Relaxed structures: AlAs/AlAs0.25Sb0.75 on AlAs0.625Sb0.375(001)

Each layer is strained to the substrate's lattice, and an alloy is one quasirandom cell.

Bulk AlAs0.25Sb0.75, strained in its (001) plane (16 Al, 4 As and 12 Sb atoms), relaxed in r2SCAN+rVV10:
32
Lattice="8.2774 0 0 0 8.2774 0 0 0 12.4258" pbc="T T T"
Al 0.004 4.028 0.688
Al 4.133 4.015 0.71
Al 0.094 0.106 0.787
Al 4.037 0.119 0.806
As 2.05 0.07 2.297
Sb 6.218 0.055 2.301
Sb 2.054 4.101 2.306
Sb 6.222 4.081 2.301
Al 2.062 6.326 3.733
Al 6.209 6.209 3.832
Al 1.975 1.981 3.87
Al 6.317 2.065 3.974
As 0.033 2.052 5.404
Sb 4.119 2.056 5.402
Sb 0.024 6.22 5.41
Sb 4.109 6.224 5.405
Al 0.003 0.117 6.918
Al 0.019 4.017 6.9
Al 4.139 0.017 7.019
Al 4.124 4.122 6.999
Sb 2.044 0.061 8.572
Sb 6.236 0.06 8.57
Sb 2.044 4.071 8.575
Sb 6.234 4.074 8.572
Al 2.052 6.206 10.069
Al 6.224 6.22 10.091
Al 6.208 2.049 10.295
Al 2.068 2.064 10.279
As 0.014 2.04 11.677
As 4.122 2.04 11.678
Sb 0.014 6.23 11.689
Sb 4.123 6.229 11.683

A superlattice of the two layers (48 Al, 30 As and 18 Sb atoms), relaxed in r2SCAN:
96
Lattice="8.2774 0 0 0 8.2774 0 0 0 35.0591" pbc="T T T"
Al 0.028 4.057 0.637
Al 0.004 0.077 0.675
Al 4.112 4.146 0.73
Al 4.138 8.271 0.771
As 6.232 4.129 2.039
As 2.046 0.01 2.097
As 6.235 0.011 2.087
As 2.045 4.128 2.088
Al 6.212 2.08 3.45
Al 2.045 6.207 3.448
Al 6.234 6.199 3.429
Al 2.066 2.07 3.468
As 4.143 2.073 4.818
As 8.273 2.073 4.83
As 4.143 6.205 4.786
As 8.274 6.205 4.833
Al 8.275 0.001 6.193
Al -0.001 4.138 6.197
Al 4.14 4.145 6.179
Al 4.142 8.271 6.175
As 2.074 4.141 7.555
As 6.204 4.141 7.555
As 2.074 8.276 7.555
As 6.204 8.276 7.556
Al 2.072 2.072 8.926
Al 6.206 2.071 8.922
Al 2.07 6.206 8.928
Al 6.207 6.207 8.923
As 4.142 2.074 10.295
As 8.274 2.074 10.295
As 4.142 6.204 10.293
As 8.273 6.204 10.293
Al 4.14 0 11.652
Al 4.147 4.14 11.671
Al 8.268 4.141 11.675
Al 8.275 8.275 11.657
As 2.072 4.142 13.025
As 2.072 8.275 13.012
As 6.204 8.276 13.023
As 6.204 4.142 13.071
Al 6.205 2.045 14.414
Al 2.069 2.066 14.375
Al 2.08 6.213 14.389
Al 6.197 6.235 14.428
As 0.019 2.045 15.759
As 4.116 2.045 15.768
As 0.019 6.235 15.758
As 4.118 6.233 15.807
Al 0.008 4.144 17.078
Al 4.129 4.119 17.121
Al 4.04 0.022 17.216
Al 0.09 8.275 17.177
As 2.045 0.024 18.691
Sb 6.223 0.015 18.702
Sb 2.048 4.131 18.708
Sb 6.228 4.118 18.695
Al 1.973 1.973 20.228
Al 2.06 6.322 20.166
Al 6.321 2.065 20.329
Al 6.209 6.205 20.269
As 0.032 2.05 21.774
Sb 4.121 2.055 21.765
Sb 0.025 6.218 21.835
Sb 4.107 6.222 21.827
Al 0.003 0.127 23.311
Al 0.019 4.003 23.294
Al 4.14 0.032 23.41
Al 4.122 4.106 23.39
Sb 2.045 0.066 24.964
Sb 6.236 0.068 24.962
Sb 2.044 4.065 24.968
Sb 6.233 4.071 24.962
Al 2.054 6.206 26.457
Al 6.224 6.221 26.477
Al 2.068 2.063 26.672
Al 6.207 2.052 26.687
As 0.013 2.042 28.065
As 4.122 2.042 28.065
Sb 0.014 6.229 28.078
Sb 4.125 6.228 28.074
Al 0.004 4.025 29.503
Al 4.134 4.011 29.525
Al 0.091 0.11 29.598
Al 4.039 0.124 29.618
As 2.049 0.083 31.104
Sb 6.218 0.067 31.115
Sb 2.055 4.092 31.119
Sb 6.223 4.068 31.117
Al 2.065 6.333 32.518
Al 6.205 6.209 32.622
Al 1.97 1.98 32.7
Al 6.323 2.063 32.811
Sb 4.117 2.05 34.232
Sb 0.027 6.226 34.176
Sb 4.106 6.23 34.183
As 0.037 2.048 34.251
